Relaxed structures: Pm-3m TbHg(100) on I-4 ZnGa2S4(100)

4 cells of TbHg(100) on 1 of ZnGa2S4(100), with [011] along [010]; the film is strained by +1.0% and −1.1% in the plane and +0.1% along its normal. The learned potential PET-MAD placed the film on the substrate, for up to three pairs of terminations. DFT then relaxed up to 6 Å on each side of the interface, with the rest of the substrate held and the rest of the film rigid, and the same atoms of each slab alone.

The interface (14 Ga, 16 Hg, 28 S, 16 Tb and 7 Zn atoms), relaxed in r2SCAN+rVV10:
81
Lattice="5.2788 0 0 0 10.3367 0 0 0 46.08" pbc="T T F"
S 1.373 1.212 6.974
S 3.924 3.956 7.087
Ga 2.604 2.518 8.215
Zn 0.304 0.399 8.698
Ga 4.95 4.748 8.81
S 3.95 6.545 9.727
S 3.9 1.396 9.834
S 1.371 3.785 9.819
S 1.383 8.983 9.771
Ga 0.016 7.769 11.127
Ga 2.666 10.332 11.118
Zn 2.616 5.214 11.153
S 1.312 1.339 12.391
S 4.01 3.832 12.43
S 1.33 6.544 12.526
S 3.907 8.981 12.464
Zn 0 0 13.769
Ga 2.639 2.584 13.769
Ga 0 5.168 13.769
S 3.942 6.524 15.029
S 3.976 1.356 15.149
S 1.26 3.813 15.106
S 1.38 8.981 15.072
Ga 2.639 0 16.409
Zn 2.639 5.168 16.409
Ga 0 7.753 16.409
S 1.302 1.356 17.669
S 4.019 3.813 17.711
S 3.899 8.981 17.746
S 1.337 6.524 17.788
Zn 0 0 19.048
Ga 2.639 2.584 19.048
Ga 0 5.168 19.048
S 3.949 6.576 20.234
S 1.38 8.952 20.309
S 3.978 1.371 20.436
S 1.309 3.856 20.412
Ga 2.653 10.296 21.639
Zn 2.722 5.313 21.694
Ga 0.004 7.73 21.672
S 4.011 9.071 22.992
S 1.236 1.003 23.084
S 4.073 4.004 23.103
S 1.214 6.437 23.073
Ga 2.225 2.91 23.394
Zn 2.225 8.176 24.329
Ga 4.041 6.242 25.186
S 1.4 3.608 25.413
S 4.112 1 25.453
Tb 1.487 0.933 26.049
Tb 4.068 3.565 26.173
Tb 1.411 6.223 26.198
Tb 4.195 8.832 26.28
Hg 4.063 6.214 28.211
Hg 1.514 8.838 28.239
Hg 4.136 1.093 28.408
Hg 1.468 3.574 28.427
Tb 1.489 0.997 30.015
Tb 4.117 3.675 30.032
Tb 1.468 6.233 30.015
Tb 4.14 8.753 30.029
Hg 4.122 1.037 31.868
Hg 1.483 3.621 31.868
Hg 4.122 6.206 31.868
Hg 1.483 8.79 31.868
Tb 1.483 1.037 33.718
Tb 4.122 3.621 33.718
Tb 1.483 6.206 33.718
Tb 4.122 8.79 33.718
Hg 4.122 1.042 35.564
Hg 1.483 3.626 35.564
Hg 4.122 6.21 35.564
Hg 1.483 8.795 35.564
Tb 1.483 1.032 37.445
Tb 4.123 3.616 37.445
Tb 1.483 6.2 37.445
Tb 4.123 8.784 37.445
Hg 4.118 1.03 39.099
Hg 1.479 3.614 39.099
Hg 4.118 6.199 39.099
Hg 1.479 8.783 39.099

The strained slab of Pm-3m TbHg(100) alone (16 Hg and 16 Tb atoms), relaxed in r2SCAN+rVV10:
32
Lattice="5.2788 0 0 0 10.3367 0 0 0 25.92" pbc="T T F"
Tb 1.502 1.048 6.728
Tb 4.141 3.63 6.727
Tb 1.502 6.215 6.726
Tb 4.142 8.802 6.726
Hg 4.141 1.047 8.294
Hg 1.502 3.632 8.292
Hg 4.141 6.216 8.285
Hg 1.502 8.799 8.288
Tb 1.5 1.047 10.285
Tb 4.139 3.634 10.285
Tb 1.499 6.217 10.285
Tb 4.139 8.799 10.285
Hg 4.138 1.048 12.072
Hg 1.498 3.632 12.072
Hg 4.138 6.216 12.072
Hg 1.498 8.8 12.072
Tb 1.498 1.048 13.922
Tb 4.138 3.632 13.922
Tb 1.498 6.216 13.922
Tb 4.138 8.8 13.922
Hg 4.137 1.053 15.769
Hg 1.498 3.637 15.769
Hg 4.137 6.221 15.769
Hg 1.498 8.805 15.769
Tb 1.499 1.042 17.65
Tb 4.138 3.626 17.65
Tb 1.499 6.21 17.65
Tb 4.138 8.795 17.65
Hg 4.134 1.041 19.303
Hg 1.494 3.625 19.303
Hg 4.134 6.209 19.303
Hg 1.494 8.793 19.303
